Relaxed structures from a DFT study of an O vacancy near the interface of amorphous HfO2 on amorphous In3GaZn2O8

They can include metastable forms and reference structures, such as a clean host or a free molecule. Learned potentials proposed many of the starting structures, and made any amorphous part.

A reaction's end (Ga10HHf40In30O159Zn20, charge +1), relaxed in r2SCAN:
260
Lattice="11 0 0 0 11 0 0 0 26.6804" pbc="T T T"
In 1.713 9.142 0.2
O 9.997 5.2 0.501
O 5.093 10.8 0.48
Ga 0.661 4.171 0.717
O 3.429 7.978 0.733
In 9.536 1.793 0.941
O 0.382 7.591 1.021
O 4.057 4.52 1.072
Zn 5.041 1.648 1.181
H 3.421 3.881 1.444
O 6.878 5.321 1.513
Zn 6.92 7.42 1.495
O 7.372 9.557 1.479
O 8.845 7.311 1.601
In 9.579 9.347 1.741
O 0.685 10.07 1.835
O 0.561 2.636 1.879
In 4.826 9.326 1.907
In 1.778 0.893 2.015
Ga 0.835 6.168 2.189
Zn 7.195 0.326 2.269
In 8.82 5.195 2.299
In 3.691 6.284 2.281
Zn 5.773 4.035 2.385
O 9.219 0.34 2.452
O 3.541 1.995 2.496
O 6.404 2.216 2.469
O 9.105 3.136 2.748
O 5.339 7.454 2.792
O 3.07 10.197 2.875
O 2.066 7.067 3.292
O 10.534 5.795 3.497
O 5.767 10.561 3.485
In 1.475 9.023 3.63
O 4.618 4.836 3.747
Zn 4.154 0.506 3.853
Zn 7.71 2.408 3.94
In 0.027 3.447 3.915
O 10.262 9.043 3.85
Zn 3.47 3.2 4.083
O 0.72 1.251 4.194
O 7.952 5.593 4.261
In 9.956 0.102 4.474
In 9.285 7.308 4.609
In 5.834 6.515 4.718
O 1.884 3.94 4.827
O 7.314 8.064 4.819
O 7.997 0.65 4.911
In 6.667 9.901 5.297
O 3.524 1.501 5.365
O 9.877 3.659 5.63
O 7.098 3.087 5.668
O 3.888 6.971 5.658
O 1.822 9.241 5.674
Ga 8.169 4.614 5.865
In 1.504 1.211 6.193
In 2.637 5.346 6.204
O 4.693 9.834 6.181
O 6.394 5.499 6.418
O 10.657 0.064 6.482
O 9.918 7.918 6.5
Ga 3.364 8.534 6.48
Ga 4.271 0.52 6.839
In 7.65 1.413 6.94
Zn 5.561 3.646 6.896
Zn 0.32 9.182 6.936
O 7.425 10.348 7.194
O 5.581 1.626 7.397
O 3.85 4.275 7.473
O 8.873 5.309 7.457
O 1.05 5.586 7.468
In 10.631 4.011 7.664
O 2.729 0.331 7.772
O 0.873 2.28 7.916
Ga 9.174 7.066 7.916
O 9.095 2.334 8.062
Zn 6.412 6.082 8.216
O 2.88 8.149 8.223
In 10.334 0.596 8.554
O 7.577 7.582 8.744
O 6.352 4.094 8.825
O 0.519 9.785 8.815
Zn 1.504 6.778 8.968
In 7.043 9.701 9.103
O 10.435 7.051 9.272
Zn 5.427 1.336 9.416
Zn 2.129 1.999 9.367
In 4.322 4.495 9.545
In 2.665 9.84 9.479
O 4.955 10.406 9.582
O 7.297 1.187 9.679
In 8.054 3.37 9.733
O 9.083 10.05 9.718
O 10.084 4.257 9.792
O 5.306 6.454 9.843
O 3.995 2.472 9.872
O 2.676 5.693 10.234
Ga 10.54 8.823 10.241
O 10.456 1.229 10.51
O 2.329 0.486 10.703
O 1.36 8.063 10.684
Ga 9.833 5.935 10.766
In 7.046 7.095 11.024
In 3.801 7.232 11.117
In 8.55 0.584 11.239
O 1.679 2.99 11.195
O 8.042 5.285 11.153
O 6.648 9.123 11.154
O 9.194 7.691 11.334
In 10.627 3.061 11.591
O 3.55 9.188 11.616
Ga 5.155 10.157 11.566
O 8.512 2.71 11.749
Zn 0.79 0.417 11.837
In 3.587 1.948 11.932
O 4.082 4.107 12.085
In 2.058 4.827 12.107
O 10.839 9.726 12.072
O 5.451 0.91 12.229
O 10.902 5.273 12.171
O 5.432 6.808 12.562
In 1.393 8.396 12.778
Zn 8.084 4.239 12.884
O 8.086 10.722 13.03
In 9.168 8.828 13.106
O 10.852 1.542 13.156
O 2.625 6.635 13.192
Ga 5.02 5.134 13.251
O 2.641 1.024 13.583
O 5.23 9.879 13.697
O 6.432 4.123 13.784
O 10.754 7.544 13.868
O 1.26 3.971 13.964
Zn 5.892 8.075 14.046
O 7.752 7.744 14.084
Hf 6.394 0.429 14.227
O 9.232 4.623 14.394
Hf 0.002 5.63 14.371
Zn 3.411 10.401 14.381
Zn 9.809 0.759 14.675
Hf 1.213 2.074 14.697
O 2.263 8.806 14.704
O 4.355 5.328 14.994
O 5.224 1.953 15.083
Hf 3.179 7.015 15.34
O 0.53 0.005 15.395
O 8.124 0.408 15.399
Zn 8.299 6.762 15.586
O 10.45 2.458 15.675
O 4.912 8.026 15.732
Hf 5.859 3.918 15.752
O 1.511 5.965 15.841
O 5.882 10.79 16.215
O 2.487 2.418 16.251
O 7.52 2.804 16.345
O 10.011 5.981 16.254
Hf 9.261 3.901 16.413
O 6.995 5.456 16.384
O 3.168 10.725 16.362
Hf 1.365 9.769 16.67
Hf 4.374 1.257 16.84
O 7.646 7.955 17.09
Hf 7.838 0.918 17.314
O 2.535 7.851 17.322
O 10.831 8.295 17.35
Hf 5.846 8.985 17.303
O 4.722 3.446 17.358
O 0.141 4.141 17.601
Hf 0.625 6.408 17.655
O 9.556 10.691 17.67
Hf 2.005 3.316 17.95
O 8.638 4.654 18.216
O 5.981 1.319 18.31
O 9.218 2.062 18.322
Hf 9.088 8.823 18.345
Hf 7.087 6.03 18.365
O 5.296 7.35 18.425
O 7.281 10.079 18.532
O 1.378 10.633 18.509
O 3.386 1.894 18.687
O 2.187 5.214 18.736
O 4.61 9.841 18.773
O 0.866 2.11 19.084
Hf 3.498 8.11 19.216
Hf 10.493 0.537 19.307
Hf 5.236 3.022 19.425
Hf 10.049 3.673 19.444
O 6.066 4.803 19.449
O 10.661 5.884 19.522
O 8.339 7.195 19.514
O 1.455 7.74 19.773
O 10.126 9.428 19.957
Hf 2.593 0.577 20.069
Hf 6.209 0.003 20.166
O 6.783 2.301 20.542
O 8.697 4.471 20.749
Hf 1.502 5.8 20.656
O 3.673 6.696 20.655
O 4.54 1.075 20.766
O 9.886 1.96 20.763
O 2.956 9.625 20.797
O 0.732 0.125 21.019
O 0.514 4.019 21.023
O 4.229 3.744 21.076
O 7.952 10.903 21.071
Hf 9.288 6.337 21.163
Hf 0.713 9.054 21.271
O 2.291 1.946 21.611
O 5.79 9.605 21.675
O 0.087 6.984 21.908
Hf 7.453 3.467 22.016
Hf 0.364 2.155 22.094
O 8.011 7.641 22.094
Hf 4.351 5.506 22.155
O 6.335 5.158 22.488
O 2.275 5.692 22.547
Hf 4.068 2.202 22.594
Hf 7.986 9.649 22.568
Hf 4.022 9.257 22.682
O 10.074 9.396 22.756
O 2.011 8.561 22.867
O 8.783 5.379 23.076
O 3.954 0.165 23.191
O 6.089 2.334 23.216
O 8.725 2.658 23.374
O 4.893 7.287 23.373
O 3.988 4.079 23.57
O 0.507 0.684 23.715
Hf 7.18 6.688 23.673
O 0.307 3.269 23.809
Hf 1.32 6.895 23.862
O 8.49 10.961 24.188
O 7.142 8.671 24.254
O 3.04 2.009 24.524
Hf 9.617 4.212 24.611
Hf 10.363 10.241 24.635
O 6.062 0.104 24.831
Hf 7.346 1.724 24.75
O 10.788 5.968 24.809
O 3.822 9.283 24.865
O 2.689 6.381 25.209
O 0.516 8.532 25.203
Hf 4.101 0.342 25.297
Hf 1.037 1.874 25.293
O 8.161 6.342 25.43
Hf 3.858 3.929 25.532
O 5.277 5.535 25.517
Hf 4.386 7.42 25.512
O 7.893 3.526 25.582
O 5.056 2.382 26.056
Hf 7.137 9.838 26.058
O 10.772 0.483 26.209
O 10.491 3.001 26.162
O 9.17 9.122 26.172
O 2.009 3.556 26.267
Zn 6.943 4.988 26.318
Hf 9.916 7.104 26.308
O 2.363 0.303 26.53
O 5.966 8.15 26.595
O 7.824 0.89 26.656

A reaction's end (Ga10HHf40In30O159Zn20, charge +1), relaxed in r2SCAN:
260
Lattice="11 0 0 0 11 0 0 0 26.6804" pbc="T T T"
In 1.731 9.262 0.252
O 4.244 5.655 0.404
O 5.095 10.944 0.501
Ga 0.76 4.057 0.682
O 3.428 8.186 0.769
In 9.597 1.806 0.948
O 10.492 5.393 0.885
Zn 5.074 1.801 1.11
O 0.359 7.819 1.116
O 6.977 5.259 1.433
Zn 6.917 7.34 1.401
O 7.442 9.616 1.474
O 8.853 7.294 1.581
H 1.796 5.182 1.749
In 9.62 9.36 1.78
In 4.889 9.411 1.914
O 0.722 10.211 1.919
O 0.654 2.701 1.957
In 1.877 0.957 2.059
In 3.692 6.403 2.214
Zn 7.235 0.377 2.273
In 8.857 5.222 2.336
Ga 0.681 6.412 2.28
Zn 5.895 4.056 2.424
O 9.258 0.378 2.472
O 3.628 2.04 2.502
O 6.46 2.23 2.499
O 9.162 3.168 2.743
O 5.404 7.517 2.775
O 3.145 10.281 2.928
O 2.072 7.167 3.274
O 5.833 10.603 3.505
O 4.602 4.887 3.555
O 10.543 5.835 3.608
In 1.54 9.129 3.659
Zn 4.258 0.612 3.866
O 10.282 9.047 3.867
Zn 7.773 2.416 3.959
Zn 3.425 3.3 3.963
In 0.04 3.444 3.978
O 0.734 1.296 4.241
O 7.934 5.616 4.25
In 9.987 0.112 4.493
In 5.822 6.566 4.688
In 9.278 7.339 4.67
O 1.901 4.031 4.79
O 8.039 0.675 4.937
O 7.324 8.078 4.889
In 6.691 9.93 5.321
O 3.534 1.532 5.385
O 9.841 3.666 5.642
O 3.877 6.987 5.638
O 7.083 3.1 5.662
O 1.843 9.29 5.704
Ga 8.13 4.639 5.865
In 1.53 1.191 6.223
In 2.624 5.374 6.234
O 4.718 9.837 6.203
O 6.351 5.511 6.384
O 10.672 0.059 6.5
O 9.928 7.943 6.54
Ga 3.381 8.548 6.491
Ga 4.278 0.531 6.839
Zn 5.537 3.641 6.896
In 7.651 1.438 6.953
Zn 0.343 9.186 6.969
O 7.447 10.372 7.212
O 5.586 1.635 7.408
O 8.851 5.334 7.442
O 3.84 4.294 7.482
O 1.022 5.589 7.474
In 10.604 4.013 7.68
O 2.747 0.329 7.791
O 0.869 2.288 7.915
Ga 9.158 7.08 7.936
O 9.093 2.345 8.078
Zn 6.382 6.09 8.193
O 2.866 8.145 8.219
In 10.325 0.594 8.564
O 7.55 7.586 8.739
O 6.347 4.107 8.81
O 0.521 9.789 8.84
Zn 1.483 6.771 8.983
In 7.037 9.706 9.111
O 10.419 7.049 9.285
Zn 5.422 1.336 9.428
Zn 2.112 2.006 9.376
In 2.669 9.838 9.489
In 4.316 4.495 9.556
O 4.961 10.406 9.579
O 7.294 1.196 9.694
O 9.075 10.048 9.724
In 8.031 3.372 9.752
O 10.059 4.262 9.798
O 5.282 6.459 9.829
O 3.987 2.473 9.868
O 2.656 5.679 10.232
Ga 10.529 8.821 10.253
O 10.446 1.228 10.515
O 2.317 0.489 10.699
O 1.348 8.043 10.692
Ga 9.808 5.931 10.78
In 7.02 7.086 11.015
In 3.771 7.221 11.12
O 1.657 2.988 11.189
O 8.014 5.277 11.162
O 6.643 9.118 11.162
In 8.548 0.582 11.255
O 9.17 7.685 11.335
In 10.608 3.055 11.605
O 3.542 9.186 11.591
Ga 5.148 10.152 11.566
Zn 0.786 0.407 11.847
O 8.495 2.708 11.762
In 3.569 1.946 11.927
O 4.061 4.101 12.081
In 2.034 4.818 12.11
O 10.822 9.713 12.072
O 5.436 0.913 12.222
O 10.874 5.261 12.179
O 5.406 6.786 12.546
In 1.355 8.366 12.783
Zn 8.049 4.231 12.899
O 8.079 10.715 13.044
In 9.145 8.815 13.11
O 10.815 1.522 13.15
O 2.603 6.618 13.183
Ga 4.989 5.123 13.262
O 2.594 1.002 13.547
O 5.209 9.874 13.677
O 6.397 4.106 13.795
O 10.722 7.521 13.875
O 1.227 3.946 13.957
Zn 5.877 8.069 13.997
O 7.73 7.718 14.072
Hf 6.362 0.438 14.224
Zn 3.377 10.386 14.337
O 9.195 4.61 14.412
Hf 10.971 5.606 14.386
Zn 9.773 0.734 14.677
Hf 1.178 2.047 14.69
O 2.241 8.784 14.684
O 4.312 5.311 14.997
O 5.189 1.94 15.089
O 8.076 0.448 15.403
Hf 3.139 7.004 15.354
O 0.477 10.959 15.382
Zn 8.278 6.724 15.571
O 10.427 2.444 15.662
O 4.896 7.993 15.678
Hf 5.811 3.907 15.768
O 1.483 5.934 15.843
O 2.453 2.391 16.232
O 5.855 10.779 16.189
O 9.992 5.966 16.266
O 3.111 10.734 16.292
O 7.473 2.813 16.379
Hf 9.243 3.876 16.432
O 6.94 5.461 16.385
Hf 1.357 9.752 16.665
Hf 4.335 1.22 16.851
O 7.632 7.951 17.057
Hf 5.806 8.95 17.214
Hf 7.78 0.926 17.326
O 4.657 3.417 17.349
O 2.511 7.841 17.306
O 10.798 8.301 17.376
O 0.126 4.121 17.601
Hf 0.635 6.429 17.666
O 9.473 10.691 17.665
Hf 2.006 3.323 17.921
O 8.609 4.655 18.225
O 5.934 1.284 18.325
O 9.233 2.087 18.251
Hf 9.036 8.816 18.337
Hf 7.061 6.03 18.354
O 5.292 7.397 18.434
O 4.481 9.911 18.544
O 7.219 10.036 18.535
O 1.287 10.677 18.476
O 3.354 1.89 18.685
O 2.174 5.189 18.732
O 0.884 2.141 19.133
Hf 10.477 0.568 19.233
Hf 3.572 8.151 19.346
Hf 5.228 3.008 19.44
Hf 10.032 3.683 19.438
O 5.966 4.83 19.367
O 10.659 5.874 19.515
O 8.328 7.199 19.504
O 1.455 7.72 19.74
O 10.004 9.488 20.003
Hf 2.496 0.664 20.088
Hf 5.9 10.71 20.051
O 6.812 2.442 20.512
Hf 1.501 5.782 20.644
O 4.507 1.037 20.744
O 9.814 1.94 20.711
O 3.597 6.605 20.67
O 2.711 9.695 20.737
O 8.703 4.506 20.751
O 5.094 9.054 20.942
O 0.631 0.182 21.013
O 4.261 3.687 21.137
O 0.471 3.99 21.052
Hf 9.268 6.355 21.149
Hf 0.69 9.073 21.195
O 7.336 10.678 21.401
O 2.288 1.919 21.723
O 0.076 6.977 21.898
Hf 7.466 3.486 21.999
Hf 0.307 2.142 22.077
O 7.995 7.608 22.119
Hf 4.365 5.485 22.201
O 6.373 5.196 22.406
O 2.238 5.626 22.543
Hf 4.133 2.144 22.647
Hf 3.902 9.112 22.591
Hf 8.18 9.525 22.678
O 1.955 8.546 22.827
O 10.199 9.395 22.805
O 4.149 0.015 23.135
O 8.804 5.361 23.109
O 6.172 2.356 23.263
O 8.881 2.602 23.272
O 4.802 7.344 23.308
O 4.016 4.046 23.621
O 0.607 0.656 23.741
O 0.424 3.231 23.831
Hf 7.184 6.594 23.812
Hf 1.33 6.856 23.825
O 7.219 8.657 24.282
O 8.6 10.917 24.261
Hf 9.705 4.183 24.511
O 3.213 1.853 24.588
Hf 7.508 1.692 24.675
Hf 10.492 10.237 24.689
O 6.114 0.186 24.911
O 10.886 5.902 24.894
O 3.716 9.176 24.906
O 5.699 5.76 25.068
O 2.767 6.277 25.072
O 0.568 8.496 25.243
Hf 4.115 0.108 25.263
Hf 1.175 1.865 25.278
O 8.049 3.49 25.503
O 8.337 6.301 25.509
Hf 3.868 4.256 25.598
Hf 4.42 7.346 25.642
Hf 7.243 9.883 26.083
O 10.846 0.542 26.221
O 10.573 3.086 26.206
O 9.261 9.139 26.203
O 2.151 3.52 26.312
Zn 6.758 4.649 26.305
Hf 9.981 7.123 26.316
O 5.289 3.093 26.383
O 2.396 0.324 26.54
O 7.908 0.937 26.645
O 5.991 8.27 26.608

A reaction's end (Ga10HHf40In30O159Zn20, charge +1), relaxed in r2SCAN:
260
Lattice="11 0 0 0 11 0 0 0 26.6804" pbc="T T T"
In 1.722 9.155 0.215
O 4.245 5.591 0.396
O 10.052 5.241 0.464
O 5.06 10.918 0.512
Ga 0.772 4.337 0.632
O 3.434 8.141 0.789
In 9.454 1.798 0.853
Zn 5.136 1.775 1.13
O 0.348 7.669 1.069
Zn 6.92 7.321 1.415
O 6.965 5.242 1.453
O 7.39 9.594 1.489
O 8.839 7.311 1.624
In 9.615 9.331 1.762
In 4.914 9.367 1.911
O 0.748 10.09 1.899
In 1.932 0.804 2.069
O 1.127 2.918 2.052
H 2.066 3.16 2.173
Ga 0.879 6.239 2.178
In 3.737 6.331 2.209
In 8.898 5.193 2.253
Zn 7.258 0.322 2.352
O 9.296 0.358 2.421
O 3.656 2.002 2.534
O 6.572 2.216 2.482
Zn 5.949 4.021 2.48
O 9.348 3.126 2.692
O 5.41 7.474 2.79
O 3.158 10.203 2.968
O 2.126 7.061 3.304
O 10.596 5.791 3.495
O 5.84 10.559 3.536
O 4.641 4.827 3.603
In 1.542 9.007 3.656
Zn 4.258 0.53 3.905
Zn 7.911 2.421 3.932
O 10.302 9.034 3.857
In 0.11 3.549 4.011
Zn 3.571 3.212 4.136
O 0.776 1.302 4.185
O 7.985 5.568 4.214
In 10.044 0.106 4.451
In 9.315 7.299 4.602
In 5.852 6.54 4.691
O 8.088 0.648 4.894
O 1.98 3.976 4.862
O 7.358 8.039 4.887
In 6.731 9.889 5.334
O 3.583 1.525 5.399
O 7.129 3.082 5.619
O 9.873 3.657 5.644
O 3.929 6.979 5.669
O 1.863 9.236 5.694
Ga 8.16 4.632 5.856
In 1.55 1.219 6.203
O 4.746 9.835 6.216
In 2.668 5.381 6.261
O 6.391 5.484 6.381
O 10.712 0.07 6.473
O 9.954 7.913 6.493
Ga 3.408 8.543 6.503
Ga 4.317 0.519 6.877
In 7.694 1.432 6.907
Zn 5.585 3.631 6.911
Zn 0.348 9.18 6.941
O 7.491 10.373 7.204
O 5.632 1.634 7.407
O 8.874 5.325 7.439
O 3.881 4.282 7.492
O 1.048 5.589 7.479
In 10.628 4.015 7.691
O 2.756 0.326 7.772
O 0.893 2.292 7.91
Ga 9.178 7.082 7.906
O 9.113 2.334 8.066
Zn 6.417 6.082 8.192
O 2.896 8.143 8.233
In 10.351 0.592 8.555
O 7.571 7.594 8.716
O 6.374 4.101 8.816
O 0.532 9.781 8.817
Zn 1.495 6.779 8.988
In 7.061 9.717 9.109
O 10.425 7.05 9.272
Zn 5.457 1.352 9.442
Zn 2.126 2.015 9.379
In 2.678 9.842 9.484
In 4.341 4.494 9.568
O 4.984 10.421 9.56
O 7.322 1.189 9.708
In 8.057 3.357 9.749
O 9.097 10.052 9.722
O 10.076 4.258 9.798
O 5.306 6.456 9.823
O 4.006 2.471 9.869
O 2.674 5.683 10.232
Ga 10.539 8.82 10.245
O 10.47 1.236 10.507
O 2.327 0.492 10.693
O 1.349 8.047 10.689
Ga 9.819 5.933 10.772
In 7.036 7.089 11.013
In 3.791 7.225 11.111
O 1.675 2.995 11.19
O 8.028 5.279 11.159
O 6.654 9.121 11.156
In 8.582 0.581 11.266
O 9.181 7.688 11.329
In 10.625 3.06 11.612
O 3.559 9.191 11.565
Ga 5.162 10.161 11.557
O 8.514 2.711 11.764
Zn 0.802 0.409 11.852
In 3.577 1.951 11.932
O 4.075 4.107 12.08
In 2.047 4.826 12.114
O 10.829 9.719 12.069
O 5.442 0.919 12.219
O 10.886 5.267 12.174
O 5.418 6.791 12.542
In 1.358 8.367 12.781
Zn 8.055 4.233 12.898
In 9.152 8.817 13.108
O 8.091 10.72 13.051
O 10.815 1.522 13.151
O 2.613 6.626 13.182
Ga 4.999 5.131 13.266
O 2.59 1.006 13.545
O 5.209 9.883 13.674
O 6.404 4.109 13.798
O 10.725 7.523 13.872
O 1.224 3.946 13.955
Zn 5.879 8.078 13.995
O 7.733 7.724 14.07
Hf 6.361 0.446 14.232
Zn 3.377 10.394 14.345
O 9.199 4.615 14.411
Hf 10.973 5.609 14.386
Zn 9.764 0.737 14.677
Hf 1.173 2.047 14.7
O 2.243 8.791 14.679
O 4.316 5.319 14.997
O 5.185 1.945 15.091
O 8.07 0.45 15.412
Hf 3.139 7.015 15.355
O 0.471 10.966 15.384
Zn 8.276 6.734 15.573
O 10.417 2.447 15.666
O 4.897 8.001 15.676
Hf 5.811 3.912 15.773
O 1.482 5.943 15.844
O 2.443 2.401 16.24
O 5.846 10.79 16.195
O 9.99 5.974 16.265
O 3.099 10.748 16.297
O 7.473 2.817 16.387
Hf 9.24 3.888 16.437
O 6.944 5.466 16.386
Hf 1.347 9.768 16.681
Hf 4.332 1.229 16.863
O 7.631 7.955 17.063
Hf 5.804 8.956 17.218
Hf 7.776 0.933 17.338
O 4.657 3.412 17.349
O 2.506 7.859 17.306
O 10.79 8.312 17.38
O 0.115 4.123 17.605
Hf 0.626 6.437 17.667
O 9.471 10.706 17.677
Hf 1.995 3.328 17.932
O 8.605 4.663 18.229
O 5.933 1.291 18.344
O 9.215 2.091 18.29
Hf 9.031 8.829 18.343
Hf 7.062 6.04 18.357
O 5.285 7.41 18.436
O 4.478 9.921 18.542
O 7.212 10.042 18.535
O 1.269 10.696 18.489
O 3.343 1.894 18.693
O 2.161 5.199 18.731
O 0.869 2.158 19.154
Hf 10.459 0.584 19.265
Hf 3.557 8.168 19.341
O 5.946 4.849 19.353
Hf 5.23 3.024 19.454
Hf 10.025 3.694 19.456
O 10.648 5.878 19.516
O 8.329 7.209 19.515
O 1.44 7.735 19.733
O 9.991 9.511 20.008
Hf 2.477 0.685 20.108
Hf 5.884 10.719 20.051
O 6.794 2.48 20.552
Hf 1.486 5.801 20.643
O 3.581 6.621 20.663
O 2.7 9.71 20.729
O 4.491 1.041 20.762
O 9.807 1.965 20.76
O 8.687 4.518 20.752
O 0.619 0.199 21.036
O 5.083 9.065 20.951
O 4.218 3.692 21.12
O 0.455 4.014 21.08
Hf 9.258 6.358 21.163
Hf 0.675 9.091 21.196
O 7.33 10.689 21.388
O 2.264 1.938 21.752
O 0.062 7.002 21.885
Hf 7.481 3.516 22.047
Hf 0.293 2.177 22.132
O 8.002 7.611 22.133
Hf 4.337 5.48 22.18
O 6.339 5.205 22.374
O 2.223 5.652 22.538
Hf 3.892 9.117 22.598
Hf 4.114 2.148 22.654
Hf 8.16 9.546 22.682
O 1.945 8.57 22.817
O 10.178 9.421 22.804
O 4.096 0.018 23.15
O 8.739 5.299 23.15
O 6.142 2.39 23.291
O 4.798 7.338 23.315
O 8.828 2.627 23.372
O 3.972 4.045 23.595
O 0.593 0.689 23.782
Hf 7.116 6.613 23.783
Hf 1.317 6.887 23.816
O 0.359 3.25 23.908
O 7.158 8.683 24.257
O 8.56 10.938 24.26
O 3.226 1.877 24.633
Hf 9.678 4.218 24.644
Hf 7.447 1.703 24.708
Hf 10.459 10.266 24.696
O 10.822 5.977 24.803
O 6.067 0.169 24.901
O 3.69 9.16 24.928
O 5.653 5.703 25.051
O 2.722 6.303 25.087
O 0.541 8.533 25.22
Hf 4.086 0.099 25.281
Hf 1.17 1.872 25.352
O 8.224 6.351 25.472
Hf 3.898 4.184 25.579
Hf 4.393 7.307 25.643
O 8.096 3.417 25.687
Hf 7.191 9.863 26.082
O 9.209 9.155 26.206
O 10.804 0.522 26.255
O 5.327 3.018 26.35
O 2.136 3.584 26.285
Zn 6.771 4.676 26.307
Hf 9.909 7.122 26.284
O 10.693 3.012 26.356
O 2.365 0.307 26.572
O 5.973 8.227 26.613
O 7.808 0.881 26.651
